Relaxed structures from a DFT study of GaMe3 adsorbed on bare rutile SnO2(110)

They can include metastable forms and reference structures, such as a clean host or a free molecule. Learned potentials proposed many of the starting structures, and made any amorphous part.

A slab (C3GaH9O96Sn48), relaxed in r2SCAN+rVV10 with the first 72 atoms held:
157
Lattice="11.7086 0 0 4.0184 10.9974 0 0 0 34" pbc="T T F"
O 7.163 0.916 5
O 9.784 2.749 5
O 12.405 4.582 5
O 3.318 6.415 5
O 5.939 8.248 5
O 8.56 10.081 5
Sn 5.852 0 6.164
Sn 8.473 1.833 6.164
Sn 11.095 3.666 6.164
Sn 13.716 5.498 6.164
Sn 4.628 7.331 6.164
Sn 7.25 9.164 6.164
O 9.682 0.104 6.285
O 4.644 1.728 6.286
O 12.303 1.937 6.285
O 7.265 3.561 6.286
O 3.216 3.77 6.285
O 9.886 5.394 6.286
O 5.837 5.603 6.285
O 12.507 7.226 6.286
O 8.458 7.436 6.285
O 3.42 9.059 6.286
O 11.079 9.269 6.285
O 6.041 10.892 6.286
Sn 11.706 0 6.57
Sn 2.619 1.833 6.57
Sn 5.24 3.666 6.57
Sn 7.861 5.498 6.57
Sn 10.482 7.331 6.57
Sn 13.104 9.164 6.57
O 7.163 0.916 7.616
O 9.784 2.749 7.616
O 12.405 4.582 7.616
O 3.318 6.415 7.616
O 5.939 8.248 7.616
O 8.56 10.08 7.616
O 11.706 0 8.556
O 2.619 1.833 8.556
O 5.24 3.666 8.556
O 7.861 5.499 8.556
O 10.482 7.332 8.556
O 13.103 9.165 8.556
Sn 7.163 0.916 9.634
Sn 9.784 2.749 9.634
Sn 12.405 4.582 9.634
Sn 3.317 6.415 9.634
Sn 5.939 8.248 9.634
Sn 8.56 10.081 9.634
O 9.226 0.756 9.745
O 5.099 1.077 9.744
O 11.848 2.589 9.745
O 7.72 2.91 9.744
O 2.76 4.421 9.745
O 10.341 4.743 9.744
O 5.381 6.254 9.745
O 12.962 6.576 9.744
O 8.002 8.087 9.745
O 3.875 8.409 9.744
O 10.623 9.92 9.745
O 6.496 10.242 9.744
Sn 1.308 0.916 9.898
Sn 3.929 2.749 9.898
Sn 6.551 4.582 9.898
Sn 9.172 6.415 9.898
Sn 11.793 8.248 9.898
Sn 14.414 10.081 9.898
O 11.706 0 11.166
O 2.619 1.833 11.166
O 5.24 3.666 11.166
O 7.861 5.498 11.166
O 10.482 7.331 11.166
O 13.104 9.164 11.166
O 7.171 0.911 11.71
O 9.789 2.742 11.717
O 12.407 4.573 11.71
O 3.343 6.444 11.724
O 8.524 10.066 11.724
O 5.933 8.256 11.758
Sn 8.471 1.833 12.982
Sn 11.095 3.668 12.982
Sn 2.015 5.505 12.952
Sn 9.861 10.992 12.952
O 4.685 1.675 13.119
O 7.306 3.501 13.129
O 3.179 3.829 13.12
O 9.928 5.335 13.129
O 12.543 7.169 13.119
Sn 4.651 7.347 13.07
Sn 7.227 9.148 13.07
O 11.036 9.323 13.12
Sn 11.705 0.002 13.249
O 9.646 0.163 13.155
Sn 2.626 1.84 13.229
O 12.26 1.991 13.155
Sn 5.241 3.665 13.245
O 5.803 5.653 13.159
Sn 10.482 7.33 13.245
O 8.422 7.485 13.159
O 3.454 9.019 13.182
Sn 13.095 9.16 13.229
O 6.067 10.846 13.182
Sn 7.862 5.496 13.251
O 7.165 0.912 14.318
O 9.785 2.748 14.324
O 12.408 4.579 14.318
O 3.281 6.401 14.305
O 8.585 10.11 14.305
O 5.937 8.251 14.461
O 2.626 1.895 15.241
O 13.043 9.179 15.241
O 11.676 0.043 15.309
O 5.255 3.622 15.26
O 7.898 5.447 15.265
O 10.518 7.303 15.26
Sn 7.171 0.919 16.3
Sn 9.773 2.765 16.299
Sn 12.399 4.575 16.3
Sn 3.295 6.408 16.28
Sn 8.574 10.1 16.28
O 5.278 6.239 16.485
O 8.053 8.179 16.485
O 3.822 8.346 16.497
O 6.573 10.27 16.497
O 9.215 0.813 16.623
Sn 1.361 0.937 16.616
O 5.15 1.035 16.607
O 11.798 2.619 16.624
O 7.761 2.85 16.62
O 2.703 4.466 16.6
O 10.383 4.683 16.62
O 12.984 6.513 16.607
Sn 5.948 8.235 16.594
O 10.601 9.989 16.6
Sn 14.377 10.039 16.616
Sn 3.945 2.765 16.714
Sn 6.532 4.597 16.696
Sn 9.164 6.438 16.696
Sn 11.772 8.239 16.714
O 2.596 1.857 17.863
O 5.254 3.658 17.893
O 7.828 5.546 17.864
O 10.485 7.316 17.893
O 13.089 9.195 17.863
O 4.061 10.933 17.906
C 5.96 8.218 18.75
H 6.558 7.364 19.07
H 4.938 8.102 19.118
H 6.42 9.138 19.117
Ga 4.287 10.609 19.742
H 2.525 0.816 19.827
H 14.099 8.893 19.824
C 1.749 0.563 20.546
C 14.599 9.538 20.544
H 1.375 1.5 20.966
H 13.843 10.206 20.963
H 3.316 8.956 21.363
H 6.171 10.962 21.365

A slab (C3GaH9O96Sn48), relaxed in r2SCAN+rVV10 with the first 72 atoms held:
157
Lattice="11.7086 0 0 4.0184 10.9974 0 0 0 34" pbc="T T F"
O 7.163 0.916 5
O 9.784 2.749 5
O 12.405 4.582 5
O 3.318 6.415 5
O 5.939 8.248 5
O 8.56 10.081 5
Sn 5.852 0 6.164
Sn 8.473 1.833 6.164
Sn 11.095 3.666 6.164
Sn 13.716 5.498 6.164
Sn 4.628 7.331 6.164
Sn 7.25 9.164 6.164
O 9.682 0.104 6.285
O 4.644 1.728 6.286
O 12.303 1.937 6.285
O 7.265 3.561 6.286
O 3.216 3.77 6.285
O 9.886 5.394 6.286
O 5.837 5.603 6.285
O 12.507 7.226 6.286
O 8.458 7.436 6.285
O 3.42 9.059 6.286
O 11.079 9.269 6.285
O 6.041 10.892 6.286
Sn 11.706 0 6.57
Sn 2.619 1.833 6.57
Sn 5.24 3.666 6.57
Sn 7.861 5.498 6.57
Sn 10.482 7.331 6.57
Sn 13.104 9.164 6.57
O 7.163 0.916 7.616
O 9.784 2.749 7.616
O 12.405 4.582 7.616
O 3.318 6.415 7.616
O 5.939 8.248 7.616
O 8.56 10.08 7.616
O 11.706 0 8.556
O 2.619 1.833 8.556
O 5.24 3.666 8.556
O 7.861 5.499 8.556
O 10.482 7.332 8.556
O 13.103 9.165 8.556
Sn 7.163 0.916 9.634
Sn 9.784 2.749 9.634
Sn 12.405 4.582 9.634
Sn 3.317 6.415 9.634
Sn 5.939 8.248 9.634
Sn 8.56 10.081 9.634
O 9.226 0.756 9.745
O 5.099 1.077 9.744
O 11.848 2.589 9.745
O 7.72 2.91 9.744
O 2.76 4.421 9.745
O 10.341 4.743 9.744
O 5.381 6.254 9.745
O 12.962 6.576 9.744
O 8.002 8.087 9.745
O 3.875 8.409 9.744
O 10.623 9.92 9.745
O 6.496 10.242 9.744
Sn 1.308 0.916 9.898
Sn 3.929 2.749 9.898
Sn 6.551 4.582 9.898
Sn 9.172 6.415 9.898
Sn 11.793 8.248 9.898
Sn 14.414 10.081 9.898
O 11.706 0 11.166
O 2.619 1.833 11.166
O 5.24 3.666 11.166
O 7.861 5.498 11.166
O 10.482 7.331 11.166
O 13.104 9.164 11.166
O 7.197 0.932 11.724
O 12.378 4.555 11.724
O 3.314 6.426 11.71
O 5.933 8.256 11.717
O 8.551 10.087 11.71
O 9.788 2.743 11.758
Sn 5.86 0.007 12.952
Sn 13.706 5.493 12.952
Sn 4.626 7.33 12.982
Sn 7.251 9.166 12.982
O 4.685 1.675 13.12
Sn 8.495 1.85 13.07
Sn 11.07 3.651 13.07
O 3.178 3.829 13.119
O 5.793 5.663 13.128
O 12.543 7.169 13.12
O 8.416 7.497 13.128
O 11.037 9.323 13.118
Sn 11.707 -0.001 13.249
O 9.654 0.152 13.182
Sn 2.627 1.838 13.229
O 12.267 1.979 13.181
O 7.299 3.513 13.16
Sn 5.239 3.668 13.245
O 9.919 5.345 13.16
Sn 10.48 7.333 13.245
O 3.461 9.008 13.155
Sn 13.096 9.159 13.229
O 6.075 10.835 13.155
Sn 7.859 5.502 13.251
O 7.136 0.888 14.305
O 12.44 4.597 14.305
O 3.314 6.42 14.318
O 5.937 8.25 14.324
O 8.557 10.086 14.318
O 9.785 2.747 14.461
O 2.677 1.82 15.241
O 13.094 9.105 15.24
O 5.202 3.696 15.26
O 7.823 5.553 15.265
O 10.466 7.378 15.26
O 4.045 10.956 15.309
Sn 7.147 0.899 16.28
Sn 12.426 4.59 16.279
Sn 3.322 6.424 16.3
Sn 5.948 8.234 16.299
Sn 8.55 10.079 16.3
O 9.148 0.73 16.499
O 11.899 2.653 16.498
O 7.668 2.821 16.484
O 10.442 4.761 16.483
Sn 1.344 0.96 16.617
O 5.119 1.01 16.599
Sn 9.773 2.765 16.593
O 2.737 4.486 16.607
O 5.338 6.316 16.621
O 13.018 6.533 16.599
O 7.959 8.149 16.62
O 3.923 8.38 16.623
O 10.571 9.964 16.608
Sn 14.36 10.062 16.616
O 6.506 10.187 16.624
Sn 3.948 2.76 16.714
Sn 6.556 4.561 16.696
Sn 9.189 6.402 16.695
Sn 11.776 8.234 16.714
O 11.658 0.066 17.906
O 2.631 1.805 17.863
O 5.236 3.683 17.893
O 7.893 5.453 17.864
O 10.467 7.34 17.893
O 13.126 9.141 17.863
C 9.758 2.788 18.749
H 9.285 1.877 19.119
H 10.781 2.893 19.118
H 9.173 3.652 19.064
Ga 11.419 0.4 19.739
H 1.622 2.098 19.832
H 13.154 10.243 19.807
C 1.124 1.444 20.546
C 13.929 10.483 20.532
H 1.881 0.762 20.944
H 14.275 9.539 20.962
H 9.513 0.098 21.343
H 12.422 2.015 21.38

A slab (C3GaH9O96Sn48), relaxed in r2SCAN+rVV10 with the first 72 atoms held:
157
Lattice="11.7086 0 0 4.0184 10.9974 0 0 0 34" pbc="T T F"
O 7.163 0.916 5
O 9.784 2.749 5
O 12.405 4.582 5
O 3.318 6.415 5
O 5.939 8.248 5
O 8.56 10.081 5
Sn 5.852 0 6.164
Sn 8.473 1.833 6.164
Sn 11.095 3.666 6.164
Sn 13.716 5.498 6.164
Sn 4.628 7.331 6.164
Sn 7.25 9.164 6.164
O 9.682 0.104 6.285
O 4.644 1.728 6.286
O 12.303 1.937 6.285
O 7.265 3.561 6.286
O 3.216 3.77 6.285
O 9.886 5.394 6.286
O 5.837 5.603 6.285
O 12.507 7.226 6.286
O 8.458 7.436 6.285
O 3.42 9.059 6.286
O 11.079 9.269 6.285
O 6.041 10.892 6.286
Sn 11.706 0 6.57
Sn 2.619 1.833 6.57
Sn 5.24 3.666 6.57
Sn 7.861 5.498 6.57
Sn 10.482 7.331 6.57
Sn 13.104 9.164 6.57
O 7.163 0.916 7.616
O 9.784 2.749 7.616
O 12.405 4.582 7.616
O 3.318 6.415 7.616
O 5.939 8.248 7.616
O 8.56 10.08 7.616
O 11.706 0 8.556
O 2.619 1.833 8.556
O 5.24 3.666 8.556
O 7.861 5.499 8.556
O 10.482 7.332 8.556
O 13.103 9.165 8.556
Sn 7.163 0.916 9.634
Sn 9.784 2.749 9.634
Sn 12.405 4.582 9.634
Sn 3.317 6.415 9.634
Sn 5.939 8.248 9.634
Sn 8.56 10.081 9.634
O 9.226 0.756 9.745
O 5.099 1.077 9.744
O 11.848 2.589 9.745
O 7.72 2.91 9.744
O 2.76 4.421 9.745
O 10.341 4.743 9.744
O 5.381 6.254 9.745
O 12.962 6.576 9.744
O 8.002 8.087 9.745
O 3.875 8.409 9.744
O 10.623 9.92 9.745
O 6.496 10.242 9.744
Sn 1.308 0.916 9.898
Sn 3.929 2.749 9.898
Sn 6.551 4.582 9.898
Sn 9.172 6.415 9.898
Sn 11.793 8.248 9.898
Sn 14.414 10.081 9.898
O 11.706 0 11.166
O 2.619 1.833 11.166
O 5.24 3.666 11.166
O 7.861 5.498 11.166
O 10.482 7.331 11.166
O 13.104 9.164 11.166
O 7.128 0.901 11.724
O 9.792 2.744 11.71
O 12.41 4.575 11.717
O 3.32 6.405 11.71
O 5.965 8.276 11.724
O 8.555 10.088 11.758
Sn 8.465 1.826 12.952
Sn 11.092 3.665 12.982
Sn 13.717 5.5 12.982
Sn 4.637 7.337 12.952
O 9.64 0.158 13.12
O 7.307 3.507 13.119
O 9.927 5.333 13.128
O 5.801 5.661 13.12
O 12.55 7.167 13.128
O 3.456 9.002 13.119
Sn 7.273 9.179 13.07
Sn 9.848 10.98 13.07
O 4.67 1.681 13.182
Sn 2.618 1.834 13.249
O 12.268 1.995 13.155
Sn 5.247 3.672 13.228
O 3.173 3.823 13.155
Sn 7.863 5.497 13.245
O 8.425 7.485 13.159
Sn 13.104 9.162 13.245
O 11.044 9.317 13.159
O 6.076 10.851 13.182
Sn 15.717 10.993 13.229
Sn 10.484 7.329 13.251
O 7.188 0.945 14.305
O 9.787 2.744 14.318
O 12.406 4.58 14.324
O 3.321 6.411 14.318
O 5.903 8.234 14.305
O 8.559 10.083 14.461
O 11.647 0.012 15.241
O 5.249 3.725 15.241
O 2.59 1.874 15.309
O 7.877 5.452 15.26
O 10.52 7.278 15.265
O 13.141 9.134 15.26
Sn 7.178 0.934 16.28
Sn 9.793 2.751 16.3
Sn 12.395 4.596 16.3
Sn 3.313 6.407 16.3
Sn 5.917 8.24 16.279
O 5.177 1.103 16.499
O 7.901 8.069 16.483
O 10.675 10.009 16.484
O 6.444 10.177 16.498
O 9.205 0.823 16.599
Sn 1.272 0.873 16.617
O 11.837 2.644 16.624
Sn 3.983 2.768 16.616
O 7.772 2.866 16.608
O 2.712 4.45 16.623
O 10.384 4.681 16.62
O 5.325 6.298 16.599
O 13.006 6.514 16.621
O 3.897 8.345 16.608
Sn 8.57 10.066 16.593
Sn 6.567 4.596 16.714
Sn 9.154 6.428 16.695
Sn 11.787 8.269 16.696
Sn 14.395 10.07 16.714
O 11.693 0.028 17.863
O 2.667 1.766 17.906
O 5.217 3.689 17.863
O 7.876 5.49 17.893
O 10.45 7.377 17.864
O 13.107 9.148 17.893
C 8.585 10.042 18.749
H 9.177 9.183 19.064
H 7.562 9.93 19.117
H 9.051 10.957 19.119
Ga 2.904 1.432 19.74
H 5.179 2.602 19.813
H 5.011 10.73 19.824
C 1.5 0.372 20.544
C 4.401 2.362 20.536
H 0.751 1.045 20.968
H 4.046 3.306 20.956
H 4.798 1.758 21.354
H 5.942 10.782 21.361

A slab (C3GaH9O96Sn48), relaxed in r2SCAN+rVV10 with the first 72 atoms held:
157
Lattice="11.7086 0 0 4.0184 10.9974 0 0 0 34" pbc="T T F"
O 7.163 0.916 5
O 9.784 2.749 5
O 12.405 4.582 5
O 3.318 6.415 5
O 5.939 8.248 5
O 8.56 10.081 5
Sn 5.852 0 6.164
Sn 8.473 1.833 6.164
Sn 11.095 3.666 6.164
Sn 13.716 5.498 6.164
Sn 4.628 7.331 6.164
Sn 7.25 9.164 6.164
O 9.682 0.104 6.285
O 4.644 1.728 6.286
O 12.303 1.937 6.285
O 7.265 3.561 6.286
O 3.216 3.77 6.285
O 9.886 5.394 6.286
O 5.837 5.603 6.285
O 12.507 7.226 6.286
O 8.458 7.436 6.285
O 3.42 9.059 6.286
O 11.079 9.269 6.285
O 6.041 10.892 6.286
Sn 11.706 0 6.57
Sn 2.619 1.833 6.57
Sn 5.24 3.666 6.57
Sn 7.861 5.498 6.57
Sn 10.482 7.331 6.57
Sn 13.104 9.164 6.57
O 7.163 0.916 7.616
O 9.784 2.749 7.616
O 12.405 4.582 7.616
O 3.318 6.415 7.616
O 5.939 8.248 7.616
O 8.56 10.08 7.616
O 11.706 0 8.556
O 2.619 1.833 8.556
O 5.24 3.666 8.556
O 7.861 5.499 8.556
O 10.482 7.332 8.556
O 13.103 9.165 8.556
Sn 7.163 0.916 9.634
Sn 9.784 2.749 9.634
Sn 12.405 4.582 9.634
Sn 3.317 6.415 9.634
Sn 5.939 8.248 9.634
Sn 8.56 10.081 9.634
O 9.226 0.756 9.745
O 5.099 1.077 9.744
O 11.848 2.589 9.745
O 7.72 2.91 9.744
O 2.76 4.421 9.745
O 10.341 4.743 9.744
O 5.381 6.254 9.745
O 12.962 6.576 9.744
O 8.002 8.087 9.745
O 3.875 8.409 9.744
O 10.623 9.92 9.745
O 6.496 10.242 9.744
Sn 1.308 0.916 9.898
Sn 3.929 2.749 9.898
Sn 6.551 4.582 9.898
Sn 9.172 6.415 9.898
Sn 11.793 8.248 9.898
Sn 14.414 10.081 9.898
O 11.706 0 11.166
O 2.619 1.833 11.166
O 5.24 3.666 11.166
O 7.861 5.498 11.166
O 10.482 7.331 11.166
O 13.104 9.164 11.166
O 7.16 0.918 11.731
O 9.79 2.74 11.73
O 12.419 4.563 11.732
O 3.318 6.412 11.732
O 5.932 8.258 11.731
O 8.547 10.101 11.732
Sn 5.851 0 13.003
Sn 8.477 1.83 12.996
Sn 11.089 3.669 12.997
Sn 13.715 5.498 13.002
Sn 4.626 7.337 12.995
Sn 7.251 9.16 12.997
O 9.65 0.155 13.198
O 4.681 1.685 13.204
Sn 2.613 1.829 13.201
O 12.26 1.987 13.185
O 7.311 3.507 13.159
Sn 5.258 3.679 13.216
O 3.187 3.821 13.207
O 9.922 5.339 13.168
O 5.801 5.666 13.16
O 12.542 7.166 13.155
O 8.418 7.49 13.17
O 3.457 9.014 13.199
Sn 13.093 9.156 13.234
O 11.033 9.323 13.159
O 6.07 10.836 13.187
Sn 11.704 0 13.26
Sn 7.865 5.501 13.265
Sn 10.481 7.33 13.266
O 7.175 0.91 14.348
O 9.786 2.746 14.358
O 12.398 4.578 14.35
O 3.314 6.434 14.35
O 5.935 8.253 14.357
O 8.55 10.078 14.352
O 2.588 1.808 15.243
O 5.314 3.716 15.266
O 7.853 5.492 15.309
O 10.483 7.326 15.305
O 13.064 9.128 15.266
O 0.008 0.013 15.364
Sn 7.17 0.899 16.334
Sn 9.775 2.754 16.345
Sn 12.397 4.589 16.337
Sn 3.304 6.431 16.337
Sn 5.95 8.223 16.342
Sn 8.565 10.073 16.34
Sn 3.949 2.768 16.437
O 5.122 1.043 16.515
O 2.735 4.457 16.522
O 9.217 0.8 16.634
O 10.377 4.675 16.646
O 7.96 8.141 16.641
Sn 14.353 10.037 16.617
Sn 1.367 0.954 16.694
O 11.839 2.617 16.703
O 7.732 2.839 16.695
O 5.32 6.28 16.69
O 13.003 6.514 16.698
O 3.925 8.385 16.66
O 10.582 9.978 16.691
O 6.519 10.213 16.725
Sn 6.559 4.581 16.773
Sn 9.163 6.404 16.754
Sn 11.768 8.229 16.779
O 2.76 1.921 17.889
O 5.109 3.561 17.908
O 10.46 7.315 17.945
O 13.129 9.176 17.903
O 11.691 0.027 17.964
O 7.844 5.49 17.952
H 5.124 9.891 19.313
C 4.262 10.564 19.297
Ga 4.018 2.669 19.357
H 2.529 4.711 19.472
H 4.596 0.202 19.593
H 6.069 1.186 19.579
H 15.089 10.032 19.656
H 0.445 0.423 19.941
C 5.049 1.125 19.964
C 3.002 4.081 20.228
H 3.654 4.708 20.837
H 2.22 3.676 20.873
H 5.105 1.057 21.052

A slab (C3GaH9O96Sn48), relaxed in r2SCAN+rVV10 with the first 72 atoms held:
157
Lattice="11.7086 0 0 4.0184 10.9974 0 0 0 34" pbc="T T F"
O 7.163 0.916 5
O 9.784 2.749 5
O 12.405 4.582 5
O 3.318 6.415 5
O 5.939 8.248 5
O 8.56 10.081 5
Sn 5.852 0 6.164
Sn 8.473 1.833 6.164
Sn 11.095 3.666 6.164
Sn 13.716 5.498 6.164
Sn 4.628 7.331 6.164
Sn 7.25 9.164 6.164
O 9.682 0.104 6.285
O 4.644 1.728 6.286
O 12.303 1.937 6.285
O 7.265 3.561 6.286
O 3.216 3.77 6.285
O 9.886 5.394 6.286
O 5.837 5.603 6.285
O 12.507 7.226 6.286
O 8.458 7.436 6.285
O 3.42 9.059 6.286
O 11.079 9.269 6.285
O 6.041 10.892 6.286
Sn 11.706 0 6.57
Sn 2.619 1.833 6.57
Sn 5.24 3.666 6.57
Sn 7.861 5.498 6.57
Sn 10.482 7.331 6.57
Sn 13.104 9.164 6.57
O 7.163 0.916 7.616
O 9.784 2.749 7.616
O 12.405 4.582 7.616
O 3.318 6.415 7.616
O 5.939 8.248 7.616
O 8.56 10.08 7.616
O 11.706 0 8.556
O 2.619 1.833 8.556
O 5.24 3.666 8.556
O 7.861 5.499 8.556
O 10.482 7.332 8.556
O 13.103 9.165 8.556
Sn 7.163 0.916 9.634
Sn 9.784 2.749 9.634
Sn 12.405 4.582 9.634
Sn 3.317 6.415 9.634
Sn 5.939 8.248 9.634
Sn 8.56 10.081 9.634
O 9.226 0.756 9.745
O 5.099 1.077 9.744
O 11.848 2.589 9.745
O 7.72 2.91 9.744
O 2.76 4.421 9.745
O 10.341 4.743 9.744
O 5.381 6.254 9.745
O 12.962 6.576 9.744
O 8.002 8.087 9.745
O 3.875 8.409 9.744
O 10.623 9.92 9.745
O 6.496 10.242 9.744
Sn 1.308 0.916 9.898
Sn 3.929 2.749 9.898
Sn 6.551 4.582 9.898
Sn 9.172 6.415 9.898
Sn 11.793 8.248 9.898
Sn 14.414 10.081 9.898
O 11.706 0 11.166
O 2.619 1.833 11.166
O 5.24 3.666 11.166
O 7.861 5.498 11.166
O 10.482 7.331 11.166
O 13.104 9.164 11.166
O 9.758 2.72 11.726
O 12.412 4.575 11.71
O 3.321 6.407 11.718
O 5.933 8.253 11.709
O 8.586 10.11 11.723
O 7.158 0.924 11.761
Sn 7.257 9.171 12.948
Sn 11.083 3.66 12.95
Sn 13.713 5.498 12.982
Sn 4.629 7.332 12.983
Sn 5.879 0.015 13.072
Sn 8.449 1.817 13.081
O 12.269 1.991 13.146
O 9.924 5.338 13.121
O 5.799 5.665 13.127
O 12.547 7.165 13.129
O 8.42 7.495 13.127
O 3.461 8.999 13.125
O 6.078 10.844 13.143
O 9.643 0.151 13.159
O 4.67 1.681 13.182
Sn 2.615 1.833 13.235
O 7.303 3.516 13.156
Sn 5.246 3.671 13.23
O 3.172 3.823 13.152
Sn 7.865 5.504 13.249
Sn 10.482 7.327 13.247
O 11.045 9.316 13.162
Sn 15.719 10.994 13.228
Sn 13.104 9.159 13.254
O 9.821 2.771 14.312
O 12.402 4.58 14.313
O 3.317 6.411 14.33
O 5.94 8.25 14.315
O 8.523 10.066 14.297
O 7.153 0.925 14.473
O 5.232 3.723 15.241
O 4.032 10.958 15.242
O 2.577 1.864 15.287
O 7.856 5.548 15.267
O 10.497 7.271 15.264
O 13.145 9.106 15.269
Sn 9.803 2.76 16.288
Sn 12.403 4.601 16.29
Sn 3.32 6.413 16.31
Sn 5.928 8.239 16.296
Sn 8.548 10.056 16.266
O 9.291 0.836 16.494
O 7.814 2.927 16.5
O 10.53 9.9 16.451
Sn 1.273 0.89 16.619
Sn 7.171 0.906 16.625
O 5.014 0.99 16.552
O 11.851 2.652 16.611
Sn 3.966 2.761 16.59
O 2.723 4.457 16.611
O 10.399 4.689 16.621
O 5.337 6.296 16.61
O 13.016 6.521 16.631
O 7.937 8.137 16.62
O 3.912 8.352 16.629
O 6.515 10.193 16.565
Sn 6.587 4.576 16.704
Sn 9.173 6.417 16.725
Sn 11.773 8.261 16.695
Sn 14.402 10.093 16.71
O 5.246 3.615 17.846
O 2.619 1.828 17.897
O 7.852 5.519 17.901
O 10.489 7.328 17.89
O 13.057 9.222 17.874
O 4.059 10.989 17.878
C 7.116 0.909 18.774
H 6.596 0.011 19.106
H 6.595 1.815 19.082
H 8.134 0.889 19.158
H 7.76 9.817 19.305
H 5.999 10.058 19.387
Ga 3.124 1.28 19.608
C 6.957 10.359 19.817
H 4.345 3.406 20.07
C 3.636 2.817 20.655
H 2.752 3.43 20.844
H 6.995 10.073 20.868
H 4.079 2.534 21.609

A slab (C3GaH9O96Sn48), relaxed in r2SCAN+rVV10 with the first 72 atoms held:
157
Lattice="11.7086 0 0 4.0184 10.9974 0 0 0 34" pbc="T T F"
O 7.163 0.916 5
O 9.784 2.749 5
O 12.405 4.582 5
O 3.318 6.415 5
O 5.939 8.248 5
O 8.56 10.081 5
Sn 5.852 0 6.164
Sn 8.473 1.833 6.164
Sn 11.095 3.666 6.164
Sn 13.716 5.498 6.164
Sn 4.628 7.331 6.164
Sn 7.25 9.164 6.164
O 9.682 0.104 6.285
O 4.644 1.728 6.286
O 12.303 1.937 6.285
O 7.265 3.561 6.286
O 3.216 3.77 6.285
O 9.886 5.394 6.286
O 5.837 5.603 6.285
O 12.507 7.226 6.286
O 8.458 7.436 6.285
O 3.42 9.059 6.286
O 11.079 9.269 6.285
O 6.041 10.892 6.286
Sn 11.706 0 6.57
Sn 2.619 1.833 6.57
Sn 5.24 3.666 6.57
Sn 7.861 5.498 6.57
Sn 10.482 7.331 6.57
Sn 13.104 9.164 6.57
O 7.163 0.916 7.616
O 9.784 2.749 7.616
O 12.405 4.582 7.616
O 3.318 6.415 7.616
O 5.939 8.248 7.616
O 8.56 10.08 7.616
O 11.706 0 8.556
O 2.619 1.833 8.556
O 5.24 3.666 8.556
O 7.861 5.499 8.556
O 10.482 7.332 8.556
O 13.103 9.165 8.556
Sn 7.163 0.916 9.634
Sn 9.784 2.749 9.634
Sn 12.405 4.582 9.634
Sn 3.317 6.415 9.634
Sn 5.939 8.248 9.634
Sn 8.56 10.081 9.634
O 9.226 0.756 9.745
O 5.099 1.077 9.744
O 11.848 2.589 9.745
O 7.72 2.91 9.744
O 2.76 4.421 9.745
O 10.341 4.743 9.744
O 5.381 6.254 9.745
O 12.962 6.576 9.744
O 8.002 8.087 9.745
O 3.875 8.409 9.744
O 10.623 9.92 9.745
O 6.496 10.242 9.744
Sn 1.308 0.916 9.898
Sn 3.929 2.749 9.898
Sn 6.551 4.582 9.898
Sn 9.172 6.415 9.898
Sn 11.793 8.248 9.898
Sn 14.414 10.081 9.898
O 11.706 0 11.166
O 2.619 1.833 11.166
O 5.24 3.666 11.166
O 7.861 5.498 11.166
O 10.482 7.331 11.166
O 13.104 9.164 11.166
O 7.165 0.91 11.709
O 9.819 2.765 11.723
O 3.281 6.401 11.726
O 5.934 8.258 11.71
O 8.553 10.088 11.718
O 12.41 4.576 11.761
Sn 8.482 1.839 12.948
Sn 5.852 0.002 12.983
Sn 4.618 7.324 12.95
Sn 7.247 9.163 12.982
O 9.648 0.157 13.143
O 4.688 1.672 13.127
O 7.306 3.506 13.127
Sn 11.118 3.686 13.072
Sn 13.692 5.482 13.081
O 5.797 5.66 13.121
O 8.413 7.496 13.129
O 3.458 9.01 13.146
O 11.036 9.329 13.124
Sn 2.626 1.838 13.23
O 12.268 1.98 13.182
Sn 5.246 3.668 13.249
O 3.186 3.822 13.156
O 9.918 5.347 13.163
Sn 7.857 5.5 13.247
O 12.537 7.175 13.159
Sn 13.098 9.161 13.228
O 6.075 10.835 13.152
Sn 15.723 10.994 13.235
Sn 10.477 7.334 13.255
O 7.165 0.918 14.314
O 9.758 2.721 14.297
O 3.35 6.444 14.312
O 5.935 8.246 14.313
O 8.556 10.083 14.329
O 12.409 4.571 14.473
O 2.67 1.807 15.241
O 13.072 9.194 15.242
O 5.283 3.646 15.267
O 7.809 5.535 15.264
O 10.442 7.392 15.269
O 4.03 10.948 15.287
Sn 7.15 0.912 16.295
Sn 9.755 2.748 16.267
Sn 3.333 6.431 16.288
Sn 5.956 8.242 16.29
Sn 8.559 10.085 16.31
O 2.808 4.506 16.501
O 10.29 4.664 16.452
O 13.06 6.611 16.495
O 9.186 0.792 16.564
Sn 1.332 0.949 16.588
O 5.122 1.022 16.61
O 11.736 2.541 16.551
O 7.743 2.833 16.618
Sn 12.398 4.596 16.625
O 5.349 6.329 16.622
O 7.968 8.158 16.631
O 3.935 8.392 16.612
O 10.583 9.976 16.628
Sn 14.377 10.059 16.621
O 6.516 10.196 16.61
Sn 3.936 2.787 16.704
Sn 6.552 4.585 16.725
Sn 9.176 6.393 16.695
Sn 11.8 8.234 16.711
O 2.571 1.858 17.845
O 11.703 0.005 17.897
O 5.256 3.652 17.901
O 7.86 5.508 17.89
O 10.52 7.27 17.874
O 13.109 9.211 17.88
C 12.381 4.543 18.774
H 13.062 3.75 19.083
H 11.361 4.351 19.105
H 12.699 5.51 19.158
H 9.316 2.185 19.275
H 8.884 0.463 19.377
Ga 11.373 0.699 19.598
C 9.521 1.244 19.796
H 2.084 1.057 20.076
C 1.272 0.621 20.66
H 9.269 1.398 20.845
H 5.534 10.574 20.869
H 1.164 1.153 21.604
